Relaxed structures from a DFT study of the intrinsic stacking fault on (111) in a random zinc-blende Ga0.75Al0.25P alloy

They can include metastable forms and reference structures, such as a clean host or a free molecule. Learned potentials proposed many of the starting structures, and made any amorphous part.

The alloy (18 Al, 54 Ga and 72 P atoms), relaxed in r2SCAN:
144
Lattice="11.5812 -6.6864 0 0 13.3728 0 -1.9302 1.1144 18.943" pbc="T T T"
Al 1.93 -1.11 0.403
Ga 5.791 -1.114 0.405
Al 9.652 -1.117 0.398
Ga -0.002 2.229 0.411
Ga 3.859 2.234 0.41
Al 7.717 2.23 0.4
Ga 1.934 5.574 0.408
Ga 5.786 5.572 0.403
Ga 9.65 5.572 0.405
Ga 0.002 8.915 0.402
Ga 3.862 8.911 0.401
Ga 7.723 8.911 0.399
P 7.729 -4.457 2.773
P 1.931 -1.109 2.778
P 5.791 -1.11 2.778
P 9.649 -1.115 2.776
P 0 2.23 2.782
P 3.859 2.234 2.781
P 7.717 2.23 2.778
P 1.927 5.574 2.78
P 5.788 5.568 2.776
P 9.654 5.567 2.777
P -0.004 8.912 2.776
P 3.861 8.91 2.775
Al 5.796 -3.345 3.558
Ga 9.655 -3.34 3.572
Ga -0.002 0.001 3.569
Ga 3.863 0.007 3.567
Ga 7.721 0.003 3.571
Ga 1.929 3.347 3.568
Ga 5.789 3.342 3.572
Ga 9.649 3.338 3.568
Ga -0.006 6.684 3.569
Ga 3.86 6.68 3.567
Al 7.723 6.685 3.559
Al 1.927 10.03 3.561
P 5.794 -3.347 5.926
P 9.651 -3.345 5.933
P -0.003 0.002 5.931
P 3.863 0.004 5.93
P 7.719 -0.001 5.932
P 1.929 3.349 5.93
P 5.791 3.345 5.934
P 9.647 3.341 5.93
P -0.004 6.686 5.931
P 3.863 6.686 5.93
P 7.723 6.684 5.927
P 1.928 10.03 5.928
Al 3.865 -2.229 6.716
Ga 7.723 -2.23 6.718
Al 1.931 1.12 6.718
Ga 5.794 1.117 6.718
Ga 9.646 1.113 6.717
Ga -0.003 4.459 6.718
Ga 3.862 4.459 6.718
Ga 7.721 4.458 6.719
Al 1.929 7.799 6.717
Ga 5.797 7.796 6.719
Ga 9.648 7.8 6.72
Ga -0.008 11.145 6.715
P 9.653 -5.57 9.082
P 3.863 -2.228 9.081
P 7.725 -2.232 9.08
P 1.931 1.119 9.084
P 5.791 1.115 9.081
P 9.649 1.112 9.081
P 0.001 4.456 9.081
P 3.863 4.458 9.081
P 7.721 4.456 9.081
P 1.932 7.796 9.082
P 5.795 7.797 9.082
P -0.003 11.145 9.08
Ga 7.723 -4.46 9.868
Al 1.929 -1.112 9.87
Ga 5.798 -1.114 9.867
Ga 9.652 -1.117 9.867
Ga -0.001 2.231 9.872
Ga 3.864 2.233 9.87
Ga 7.718 2.228 9.865
Ga 1.931 5.565 9.872
Ga 5.793 5.569 9.868
Ga 9.647 5.575 9.867
Al -0.001 8.913 9.868
Al 3.864 8.913 9.871
P 7.719 -4.458 12.231
P 5.791 -1.118 12.231
P 9.654 -1.114 12.23
P -0.001 2.231 12.234
P 3.86 2.231 12.233
P 7.717 2.231 12.231
P 1.931 5.572 12.234
P 5.788 5.574 12.231
P 9.647 5.576 12.231
P -0.001 8.915 12.234
P 3.861 8.914 12.237
P 1.925 12.258 12.235
Ga 9.65 -3.343 13.016
Ga -0.005 0.002 13.02
Al 3.86 -0.003 13.02
Al 7.721 -0.001 13.018
Ga 1.931 3.346 13.018
Ga 5.787 3.348 13.02
Al 9.649 3.346 13.021
Ga 0.003 6.685 13.021
Ga 3.86 6.686 13.023
Ga 7.717 6.688 13.018
Ga 1.931 10.027 13.027
Ga 5.791 10.026 13.023
P 5.792 -3.345 15.385
P 9.651 -3.342 15.381
P -0.001 -0.001 15.384
P 3.865 -0.003 15.385
P 7.725 0.001 15.384
P 1.931 3.343 15.383
P 5.791 3.343 15.383
P 9.649 3.344 15.386
P 0.002 6.689 15.385
P 3.86 6.686 15.384
P 7.716 6.684 15.381
P 1.932 10.029 15.388
Ga 7.719 -2.23 16.177
Al 1.935 1.112 16.178
Ga 5.794 1.114 16.177
Ga 9.654 1.118 16.18
Al 0 4.461 16.178
Ga 3.861 4.46 16.175
Ga 7.719 4.458 16.178
Ga 1.931 7.802 16.176
Ga 5.788 7.799 16.176
Al 9.644 7.8 16.176
Ga 0 11.139 16.178
Ga 3.863 11.141 16.179
P 7.723 -2.233 18.55
P 5.79 1.113 18.549
P 3.856 4.461 18.549
P 5.787 7.797 18.55
P 9.647 -5.57 18.551
P 3.862 -2.23 18.552
P 1.932 1.118 18.553
P 9.655 1.114 18.552
P -0.003 4.459 18.555
P 7.721 4.458 18.55
P 1.931 7.801 18.55
P 0.003 11.144 18.551

The alloy (18 Al, 54 Ga and 72 P atoms), relaxed in r2SCAN:
144
Lattice="11.5812 -6.6864 0 0 13.3728 0 0 -2.2288 18.943" pbc="T T T"
Ga 7.721 -4.458 0.403
Ga 1.929 -1.115 0.411
Ga 5.792 -1.11 0.406
Al 9.65 -1.114 0.399
Al 0 2.224 0.402
Ga 3.863 2.23 0.41
Ga 7.716 2.23 0.405
Ga 1.933 5.572 0.406
Ga 5.791 5.567 0.401
Ga 9.65 5.569 0.402
Ga 0.001 8.917 0.401
Al 3.862 8.918 0.399
P 7.721 -4.453 2.776
P 11.578 -4.459 2.778
P 1.931 -1.114 2.782
P 5.79 -1.111 2.779
P 9.649 -1.114 2.777
P 3.857 2.229 2.781
P 7.718 2.224 2.777
P 1.926 5.569 2.778
P 5.79 5.566 2.775
P 9.658 5.572 2.775
P 0.005 8.911 2.775
P 3.863 8.921 2.775
Ga 5.793 -3.336 3.566
Ga 9.65 -3.341 3.572
Ga 0.004 0.002 3.572
Ga 3.86 0.002 3.567
Ga 7.719 -0.002 3.571
Ga 11.579 -0.004 3.568
Ga 1.924 3.34 3.569
Ga 5.79 3.336 3.568
Al 9.654 3.34 3.56
Al 3.858 6.687 3.561
Al 7.725 6.685 3.558
Ga 1.93 10.03 3.569
P 5.794 -3.34 5.93
P 9.649 -3.344 5.932
P 0.001 -0.002 5.933
P 3.86 0.005 5.93
P 7.721 0.001 5.933
P 11.578 -0.002 5.93
P 1.927 3.342 5.931
P 5.794 3.343 5.93
P 9.654 3.34 5.927
P 3.859 6.687 5.928
P 7.725 6.682 5.926
P 1.928 10.031 5.931
Ga 9.654 -5.573 6.718
Al 3.861 -2.224 6.718
Ga 7.724 -2.226 6.719
Ga 11.576 -2.231 6.717
Ga 1.928 1.115 6.718
Ga 5.792 1.116 6.718
Ga 9.651 1.115 6.719
Al 3.859 4.456 6.717
Ga 7.728 4.453 6.719
Ga 11.579 4.457 6.72
Ga 1.922 7.802 6.715
Al 5.795 7.801 6.716
P 9.654 -5.573 9.08
P 3.86 -2.222 9.084
P 7.72 -2.226 9.081
P 11.578 -2.229 9.081
P 1.93 1.115 9.081
P 5.792 1.116 9.081
P 9.65 1.115 9.081
P 3.861 4.455 9.082
P 7.724 4.456 9.082
P 1.926 7.804 9.079
P 5.792 7.804 9.082
P 0.001 11.148 9.082
Ga 7.727 -4.456 9.867
Ga 1.928 -1.11 9.872
Ga 5.793 -1.109 9.87
Ga 9.648 -1.114 9.865
Ga 0 2.228 9.866
Ga 3.86 2.224 9.872
Ga 7.722 2.228 9.868
Ga 11.577 2.234 9.867
Al 1.929 5.571 9.868
Al 5.793 5.572 9.871
Ga 9.653 5.571 9.868
Al 3.858 8.919 9.87
P 7.723 -4.463 12.231
P 1.931 -1.114 12.234
P 5.791 -1.114 12.233
P 9.649 -1.114 12.231
P 0.003 2.227 12.23
P 3.862 2.227 12.234
P 7.72 2.229 12.232
P 11.579 2.231 12.231
P 1.931 5.57 12.234
P 5.792 5.569 12.237
P 9.651 5.57 12.231
P 3.857 8.913 12.235
Al 5.791 -3.347 13.021
Al 9.651 -3.345 13.018
Ga -0.001 -0.001 13.016
Ga 3.862 0.001 13.019
Ga 7.718 0.004 13.02
Ga 1.934 3.341 13.02
Ga 5.791 3.341 13.023
Ga 9.648 3.343 13.018
Al -0.001 6.687 13.021
Ga 3.862 6.683 13.027
Ga 7.722 6.681 13.022
Ga 1.927 10.03 13.019
P 5.795 -3.344 15.386
P 9.653 -3.34 15.384
P -0.001 0.001 15.381
P 3.862 0 15.384
P 7.721 0.001 15.384
P 11.578 0.003 15.386
P 1.93 3.346 15.383
P 5.79 3.343 15.385
P 9.645 3.341 15.382
P 3.862 6.687 15.387
P 7.721 6.685 15.384
P 1.93 10.03 15.383
Ga 9.647 -5.57 16.175
Al 3.864 -2.231 16.18
Ga 7.723 -2.226 16.18
Al 1.932 1.118 16.177
Ga 5.793 1.116 16.177
Ga 9.647 1.115 16.179
Ga 0.003 4.462 16.179
Ga 3.86 4.458 16.175
Ga 7.718 4.457 16.176
Al 11.576 4.454 16.175
Ga 1.928 7.8 16.177
Ga 5.795 7.8 16.178
P 9.651 -5.574 18.549
P 3.862 4.456 18.549
P 7.719 4.456 18.55
P 3.858 -2.228 18.556
P 7.719 -2.224 18.551
P 1.932 1.114 18.552
P 5.79 1.113 18.551
P 9.647 1.112 18.552
P 0.004 4.459 18.551
P 1.93 7.804 18.551
P 5.794 7.804 18.551
P -0.001 11.139 18.55

The alloy (18 Al, 54 Ga and 72 P atoms), relaxed in r2SCAN:
144
Lattice="11.5812 -6.6864 0 0 13.3728 0 1.9302 1.1144 18.9431" pbc="T T T"
Ga 11.582 -4.461 0.405
Al 5.791 -1.111 0.401
Ga 9.651 -1.113 0.403
Ga 3.86 2.229 0.411
Ga 7.72 2.234 0.405
Al 11.579 2.231 0.398
Al 1.931 5.568 0.401
Ga 5.793 5.573 0.404
Ga 9.645 5.572 0.407
Ga 3.863 8.913 0.401
Ga 7.721 8.91 0.402
Ga 1.93 12.259 0.407
P 11.589 -4.457 2.776
P 5.794 -1.109 2.776
P 9.652 -1.109 2.776
P 3.862 2.231 2.783
P 7.72 2.233 2.778
P 11.579 2.23 2.777
P 1.928 5.572 2.777
P 5.787 5.573 2.777
P 9.648 5.567 2.778
P 3.857 8.911 2.775
P 7.721 8.91 2.776
P 1.935 12.253 2.779
Al 9.656 -3.344 3.559
Ga 3.861 0.001 3.569
Ga 7.724 0.008 3.566
Ga 11.581 0.003 3.571
Ga 1.935 3.347 3.572
Ga 5.791 3.347 3.568
Ga 9.649 3.341 3.572
Ga 3.856 6.684 3.568
Ga 7.719 6.679 3.567
Al 11.583 6.684 3.56
Ga 1.929 10.025 3.569
Al 5.788 10.03 3.56
P 9.655 -3.346 5.926
P 3.859 0.002 5.931
P 7.724 0.004 5.93
P 11.58 -0.001 5.932
P 1.932 3.342 5.933
P 5.79 3.349 5.93
P 9.652 3.344 5.933
P 3.858 6.686 5.93
P 7.724 6.686 5.93
P 11.584 6.684 5.928
P 1.927 10.027 5.93
P 5.789 10.031 5.927
Al 7.725 -2.228 6.716
Ga 11.584 -2.23 6.718
Ga 1.928 1.114 6.72
Al 5.792 1.12 6.718
Ga 9.654 1.117 6.719
Ga 3.858 4.459 6.718
Ga 7.723 4.459 6.718
Ga 11.581 4.458 6.719
Ga 1.926 7.799 6.717
Al 5.79 7.799 6.717
Ga 9.658 7.797 6.719
Ga 3.853 11.145 6.714
P 7.721 -2.228 9.082
P 11.583 -2.232 9.08
P 1.93 1.116 9.082
P 5.789 1.119 9.084
P 9.649 1.115 9.081
P 3.859 4.456 9.081
P 7.721 4.458 9.081
P 11.579 4.456 9.081
P 1.925 7.798 9.081
P 5.79 7.796 9.082
P 9.653 7.797 9.082
P 3.855 11.145 9.079
Ga 11.582 -4.46 9.868
Al 5.787 -1.112 9.87
Ga 9.656 -1.114 9.867
Ga 3.858 2.232 9.872
Ga 7.722 2.233 9.87
Ga 11.577 2.228 9.866
Ga 1.93 5.569 9.867
Ga 5.79 5.566 9.872
Ga 9.652 5.569 9.868
Al 3.858 8.912 9.868
Al 7.723 8.913 9.872
Ga 1.925 12.262 9.867
P 11.582 -4.457 12.231
P 5.788 -1.115 12.235
P 9.654 -1.118 12.231
P 3.862 2.231 12.235
P 7.722 2.231 12.233
P 11.58 2.231 12.231
P 1.935 5.572 12.23
P 5.794 5.572 12.234
P 9.651 5.574 12.232
P 3.862 8.915 12.234
P 7.724 8.914 12.238
P 1.929 12.263 12.231
Ga 9.653 -3.347 13.023
Ga 3.857 0.002 13.019
Al 7.722 -0.003 13.021
Al 11.582 -0.001 13.018
Ga 1.93 3.344 13.017
Ga 5.793 3.346 13.018
Ga 9.649 3.348 13.02
Ga 3.865 6.685 13.02
Ga 7.722 6.685 13.024
Ga 11.579 6.688 13.018
Al 1.93 10.032 13.021
Ga 5.792 10.027 13.026
P 9.652 -3.345 15.385
P 3.858 0 15.383
P 7.726 -0.002 15.386
P 11.582 0 15.385
P 1.927 3.344 15.382
P 5.793 3.343 15.382
P 9.65 3.343 15.384
P 3.861 6.689 15.383
P 7.72 6.685 15.385
P 11.575 6.685 15.382
P 1.927 10.032 15.386
P 5.791 10.029 15.386
Ga 7.723 -2.234 16.178
Ga 11.578 -2.227 16.18
Al 1.924 1.112 16.176
Al 5.793 1.113 16.178
Ga 9.656 1.116 16.181
Al 3.861 4.458 16.175
Ga 7.723 4.458 16.179
Ga 11.575 4.459 16.178
Ga 1.93 7.802 16.177
Ga 5.793 7.803 16.176
Ga 9.648 7.8 16.176
Ga 3.861 11.142 16.177
P 1.931 7.8 18.549
P 5.792 7.8 18.549
P 7.724 -2.23 18.551
P 11.581 -2.23 18.552
P 1.925 1.111 18.552
P 5.788 1.117 18.553
P 9.654 1.119 18.552
P 3.861 4.453 18.551
P 7.718 4.458 18.554
P 11.577 4.462 18.55
P 9.651 7.799 18.55
P 3.864 11.146 18.55

The alloy (18 Al, 54 Ga and 72 P atoms), relaxed in r2SCAN:
144
Lattice="11.5812 -6.6864 0 0 13.3728 0 0 -2.2288 18.9429" pbc="T T T"
Ga 9.65 -5.572 0.389
Al 3.861 -2.227 0.392
Ga 7.72 -2.232 0.386
Ga 1.93 1.115 0.395
Ga 5.79 1.115 0.39
Al 9.653 1.115 0.389
Al 0.004 4.457 0.392
Ga 3.864 4.455 0.388
Ga 7.718 4.46 0.383
Ga 11.58 4.461 0.388
Ga 1.931 7.803 0.386
Ga 5.792 7.801 0.383
P 9.655 -5.569 2.762
P 3.859 -2.227 2.765
P 7.722 -2.23 2.762
P 1.932 1.114 2.765
P 5.792 1.11 2.763
P 9.651 1.109 2.764
P 0.002 4.458 2.767
P 3.86 4.453 2.761
P 7.718 4.456 2.757
P 1.924 7.803 2.761
P 5.791 7.806 2.757
P -0.001 11.148 2.761
Al 3.858 6.688 3.55
Ga 5.793 -3.337 3.558
Ga 9.652 -3.341 3.561
Ga 0.004 0.003 3.558
Ga 3.861 0.003 3.561
Ga 7.72 -0.004 3.562
Ga 1.929 3.339 3.56
Ga 5.791 3.336 3.556
Al 9.65 3.34 3.554
Ga -0.001 6.685 3.565
Al 7.722 6.687 3.551
Ga 1.926 10.032 3.559
P 5.795 -3.339 5.93
P 9.65 -3.345 5.933
P 0.002 -0.001 5.932
P 3.86 0.008 5.932
P 7.722 -0.001 5.934
P 11.577 -0.003 5.936
P 1.925 3.34 5.932
P 5.796 3.342 5.929
P 9.653 3.341 5.931
P 3.855 6.69 5.926
P 7.726 6.681 5.928
P 1.925 10.031 5.931
Ga 9.654 -5.574 6.723
Al 3.861 -2.224 6.715
Ga 7.725 -2.227 6.724
Ga 11.577 -2.232 6.722
Ga 1.928 1.115 6.723
Ga 5.794 1.115 6.721
Ga 9.65 1.115 6.725
Al 3.859 4.456 6.712
Ga 7.728 4.453 6.724
Ga 11.577 4.458 6.724
Ga 1.921 7.803 6.721
Al 5.795 7.801 6.714
P 9.654 -5.575 9.084
P 3.86 -2.224 9.083
P 7.72 -2.229 9.085
P 11.577 -2.232 9.085
P 1.93 1.114 9.085
P 5.793 1.115 9.084
P 9.649 1.112 9.086
P 3.861 4.454 9.079
P 7.723 4.454 9.087
P 1.926 7.802 9.084
P 5.792 7.802 9.081
P 0.001 11.146 9.085
Ga 7.726 -4.459 9.869
Ga 1.929 -1.112 9.874
Ga 5.792 -1.11 9.872
Ga 9.647 -1.115 9.87
Ga 0 2.226 9.871
Ga 3.861 2.224 9.872
Ga 7.722 2.227 9.873
Ga 11.576 2.233 9.87
Al 1.93 5.569 9.87
Al 5.792 5.571 9.872
Ga 9.653 5.57 9.871
Al 3.859 8.919 9.872
P 7.722 -4.46 12.233
P 1.931 -1.112 12.236
P 5.791 -1.112 12.234
P 9.648 -1.112 12.235
P 0.003 2.23 12.235
P 3.863 2.23 12.234
P 7.72 2.231 12.235
P 11.579 2.234 12.234
P 1.93 5.572 12.236
P 5.791 5.571 12.238
P 9.651 5.573 12.234
P 3.857 8.915 12.237
Al 5.79 -3.346 13.023
Al 9.651 -3.344 13.022
Ga 0 0 13.02
Ga 3.862 0.004 13.018
Ga 7.718 0.005 13.024
Ga 1.935 3.342 13.023
Ga 5.791 3.343 13.025
Ga 9.648 3.346 13.02
Al -0.001 6.689 13.023
Ga 3.861 6.684 13.029
Ga 7.721 6.683 13.023
Ga 1.927 10.032 13.022
P 11.579 -6.686 15.385
P 5.795 -3.347 15.388
P 9.652 -3.343 15.389
P 3.864 -0.001 15.382
P 7.721 -0.003 15.388
P 11.577 0 15.387
P 1.931 3.344 15.386
P 5.79 3.341 15.388
P 9.646 3.341 15.384
P 3.861 6.685 15.39
P 7.722 6.684 15.385
P 1.929 10.027 15.387
Ga 9.646 -5.572 16.176
Al 3.864 -2.23 16.174
Ga 7.722 -2.23 16.178
Al 1.933 1.115 16.172
Ga 5.794 1.115 16.173
Ga 9.648 1.115 16.175
Ga 0.002 4.46 16.175
Ga 3.861 4.458 16.174
Ga 7.718 4.456 16.172
Al 11.577 4.456 16.172
Ga 1.928 7.796 16.175
Ga 5.794 7.796 16.174
P 9.652 -5.572 18.539
P 3.859 -2.227 18.54
P 7.721 -2.229 18.54
P 1.932 1.113 18.538
P 5.792 1.114 18.537
P 9.648 1.118 18.537
P 0.003 4.457 18.537
P 3.861 4.457 18.537
P 7.721 4.458 18.535
P 1.929 7.803 18.538
P 5.79 7.8 18.537
P -0.001 11.147 18.538

The alloy (18 Al, 54 Ga and 72 P atoms), relaxed in r2SCAN:
144
Lattice="11.5812 -6.6864 0 0 13.3728 0 1.9302 1.1144 18.9423" pbc="T T T"
Ga 7.719 -2.231 0.383
Al 11.586 -2.229 0.391
Ga 1.932 1.116 0.393
Ga 5.789 1.117 0.39
Al 9.652 1.117 0.389
Ga 3.863 4.457 0.389
Ga 7.719 4.459 0.388
Ga 11.578 4.455 0.388
Ga 1.932 7.801 0.388
Ga 5.792 7.795 0.387
Ga 9.646 7.797 0.386
Al 3.859 11.145 0.392
P 7.72 -2.224 2.759
P 11.588 -2.226 2.765
P 1.932 1.119 2.765
P 5.79 1.118 2.764
P 9.653 1.116 2.765
P 3.863 4.457 2.762
P 7.722 4.454 2.762
P 11.579 4.451 2.762
P 1.931 7.8 2.763
P 5.789 7.796 2.761
P 9.647 7.799 2.759
P 3.853 11.145 2.766
Al 9.653 -3.342 3.552
Ga 3.86 0.004 3.559
Ga 7.722 0.006 3.557
Ga 11.584 0.003 3.564
Ga 1.937 3.346 3.562
Ga 5.791 3.347 3.557
Ga 9.65 3.342 3.562
Ga 3.858 6.682 3.556
Ga 7.719 6.679 3.557
Al 11.58 6.683 3.551
Ga 1.925 10.026 3.562
Al 5.787 10.031 3.553
P 9.657 -3.348 5.929
P 3.857 0.002 5.932
P 7.725 0.004 5.929
P 11.582 0 5.935
P 1.933 3.342 5.935
P 9.653 3.344 5.935
P 5.79 3.351 5.929
P 3.855 6.684 5.929
P 7.726 6.685 5.93
P 11.583 6.684 5.929
P 1.924 10.027 5.933
P 5.787 10.032 5.929
Al 7.725 -2.229 6.715
Ga 11.585 -2.23 6.723
Ga 1.927 1.115 6.724
Al 5.792 1.12 6.715
Ga 9.655 1.117 6.722
Ga 3.859 4.459 6.723
Ga 7.723 4.459 6.722
Ga 11.58 4.459 6.726
Ga 1.926 7.798 6.723
Al 5.789 7.799 6.713
Ga 9.658 7.796 6.724
Ga 3.85 11.146 6.719
P 7.723 -2.227 9.082
P 11.585 -2.231 9.084
P 1.931 1.117 9.085
P 5.791 1.12 9.083
P 9.651 1.115 9.083
P 3.861 4.458 9.085
P 7.723 4.459 9.084
P 11.58 4.457 9.086
P 1.927 7.799 9.086
P 5.792 7.797 9.08
P 9.654 7.798 9.087
P 3.857 11.146 9.083
Ga 11.583 -4.459 9.871
Al 5.789 -1.11 9.871
Ga 9.657 -1.114 9.869
Ga 3.859 2.231 9.874
Ga 7.723 2.233 9.871
Ga 11.578 2.228 9.869
Ga 1.931 5.57 9.871
Ga 5.791 5.568 9.873
Ga 9.652 5.57 9.873
Al 3.86 8.913 9.87
Al 7.723 8.914 9.873
Ga 1.926 12.263 9.871
P 11.58 -4.459 12.234
P 5.786 -1.117 12.237
P 9.651 -1.119 12.233
P 3.86 2.229 12.236
P 7.72 2.229 12.234
P 11.577 2.229 12.234
P 1.932 5.571 12.234
P 5.792 5.572 12.235
P 9.649 5.573 12.235
P 3.86 8.914 12.236
P 7.721 8.912 12.239
P 1.927 12.261 12.234
Ga 9.651 -3.348 13.024
Ga 3.857 0.001 13.022
Al 7.72 -0.004 13.023
Al 11.58 -0.002 13.022
Ga 1.929 3.342 13.019
Ga 5.792 3.346 13.017
Ga 9.647 3.347 13.023
Ga 3.864 6.684 13.023
Ga 7.72 6.685 13.026
Ga 11.578 6.688 13.021
Al 1.928 10.031 13.022
Ga 5.791 10.026 13.03
P 9.653 -3.345 15.386
P 3.861 -0.001 15.387
P 7.727 -0.002 15.388
P 11.583 0.002 15.389
P 1.929 3.345 15.384
P 5.795 3.345 15.381
P 9.652 3.343 15.388
P 3.862 6.69 15.386
P 7.721 6.687 15.388
P 11.578 6.686 15.385
P 1.927 10.032 15.387
P 5.793 10.03 15.391
Ga 7.725 -2.233 16.175
Ga 11.578 -2.228 16.174
Al 1.928 1.113 16.172
Al 5.795 1.115 16.173
Ga 9.653 1.115 16.177
Al 3.864 4.459 16.171
Ga 7.724 4.459 16.174
Ga 11.578 4.46 16.175
Ga 1.933 7.804 16.174
Ga 5.791 7.802 16.174
Ga 9.649 7.8 16.172
Ga 3.858 11.14 16.174
P 7.719 -2.233 18.537
P 11.582 -2.231 18.537
P 1.931 1.114 18.538
P 5.79 1.116 18.539
P 9.65 1.116 18.539
P 3.863 4.456 18.537
P 7.722 4.459 18.538
P 11.577 4.461 18.537
P 1.932 7.801 18.537
P 5.791 7.8 18.537
P 9.649 7.798 18.536
P 3.86 11.144 18.537

The alloy (18 Al, 54 Ga and 72 P atoms), relaxed in r2SCAN:
144
Lattice="11.5812 -6.6864 0 0 13.3728 0 -1.9302 1.1144 18.9423" pbc="T T T"
Ga 9.65 -5.573 0.389
Al 3.862 -2.227 0.391
Ga 7.723 -2.231 0.385
Ga 1.931 1.115 0.396
Ga 5.79 1.117 0.39
Al 9.653 1.117 0.39
Al 0.003 4.456 0.391
Ga 3.864 4.457 0.39
Ga 7.719 4.457 0.387
Ga 1.932 7.799 0.387
Ga 5.792 7.797 0.383
Ga -0.005 11.146 0.388
P 9.651 -5.568 2.762
P 3.861 -2.223 2.763
P 7.726 -2.227 2.761
P 1.93 1.118 2.766
P 5.793 1.116 2.764
P 9.653 1.115 2.765
P 0.001 4.458 2.765
P 3.862 4.453 2.763
P 7.72 4.453 2.761
P 1.929 7.796 2.762
P 5.788 7.798 2.758
P -0.007 11.145 2.762
Al 5.794 -3.343 3.553
Ga 9.655 -3.34 3.561
Ga -0.003 0.002 3.555
Ga 3.863 0.009 3.559
Ga 7.723 0.001 3.559
Ga 1.931 3.347 3.56
Ga 5.792 3.341 3.56
Ga 9.647 3.342 3.561
Ga -0.002 6.683 3.563
Ga 3.861 6.679 3.555
Al 7.72 6.684 3.552
Al 1.927 10.031 3.553
P 9.652 -3.344 5.934
P -0.005 0.002 5.929
P 3.865 0.005 5.931
P 7.72 -0.002 5.932
P 5.793 3.344 5.933
P 9.645 3.342 5.933
P 1.93 3.351 5.931
P -0.006 6.684 5.934
P 3.866 6.686 5.929
P 7.723 6.684 5.93
P 1.924 10.033 5.929
P 5.797 10.024 5.929
Al 3.864 -2.229 6.713
Ga 7.724 -2.23 6.724
Al 1.93 1.12 6.715
Ga 5.795 1.117 6.722
Ga 9.645 1.112 6.722
Ga -0.003 4.458 6.723
Ga 3.863 4.459 6.721
Ga 7.719 4.458 6.726
Al 1.929 7.799 6.714
Ga 5.797 7.795 6.725
Ga 9.647 7.801 6.723
Ga -0.011 11.147 6.72
P 9.651 -5.569 9.085
P 3.861 -2.227 9.081
P 7.723 -2.231 9.084
P 1.929 1.12 9.083
P 5.79 1.115 9.084
P 9.646 1.112 9.085
P -0.001 4.457 9.085
P 3.862 4.459 9.083
P 7.719 4.457 9.086
P 1.931 7.797 9.081
P 5.793 7.798 9.087
P -0.005 11.146 9.083
Ga 7.722 -4.459 9.871
Al 1.928 -1.111 9.871
Ga 5.795 -1.114 9.869
Ga 9.651 -1.116 9.871
Ga -0.001 2.231 9.874
Ga 3.862 2.233 9.871
Ga 7.717 2.229 9.87
Ga 1.93 5.567 9.872
Ga 5.791 5.57 9.873
Ga 9.646 5.576 9.871
Al -0.001 8.913 9.87
Al 3.862 8.915 9.873
P 7.722 -4.459 12.234
P 5.793 -1.119 12.233
P 9.655 -1.115 12.234
P 0.002 2.229 12.236
P 3.862 2.229 12.233
P 7.719 2.229 12.235
P 1.934 5.572 12.234
P 5.791 5.573 12.236
P 9.65 5.575 12.234
P 0.002 8.913 12.236
P 3.863 8.912 12.239
P 1.928 12.256 12.237
Ga 9.652 -3.344 13.019
Ga -0.002 0.001 13.022
Al 3.861 -0.004 13.023
Al 7.721 -0.002 13.022
Ga 1.933 3.346 13.017
Ga 5.788 3.347 13.023
Al 9.651 3.344 13.022
Ga 0.005 6.684 13.022
Ga 3.862 6.685 13.026
Ga 7.719 6.688 13.021
Ga 1.932 10.026 13.03
Ga 5.792 10.024 13.024
P 9.648 -3.341 15.385
P 3.863 -0.002 15.388
P 7.72 0.002 15.389
P 1.932 3.345 15.381
P 5.79 3.343 15.388
P 9.646 3.345 15.387
P 0 6.69 15.386
P 3.858 6.687 15.388
P 7.715 6.686 15.385
P 1.93 10.03 15.391
P 5.79 10.028 15.385
P -0.002 13.372 15.387
Ga 7.715 -2.228 16.174
Al 1.933 1.115 16.173
Ga 5.791 1.115 16.178
Ga 9.652 1.118 16.174
Al 0.002 4.46 16.172
Ga 3.862 4.459 16.174
Ga 7.716 4.46 16.175
Ga 1.93 7.802 16.174
Ga 5.788 7.8 16.173
Al 9.646 7.8 16.172
Ga -0.003 11.14 16.175
Ga 3.864 11.14 16.174
P 9.652 -5.571 18.539
P 7.722 -2.231 18.537
P 1.93 1.117 18.539
P 5.79 1.115 18.539
P 9.653 1.114 18.537
P 0.003 4.456 18.538
P 3.862 4.458 18.537
P 7.718 4.46 18.537
P 1.932 7.799 18.537
P 5.791 7.799 18.536
P 0 11.144 18.538
P 3.862 11.141 18.536
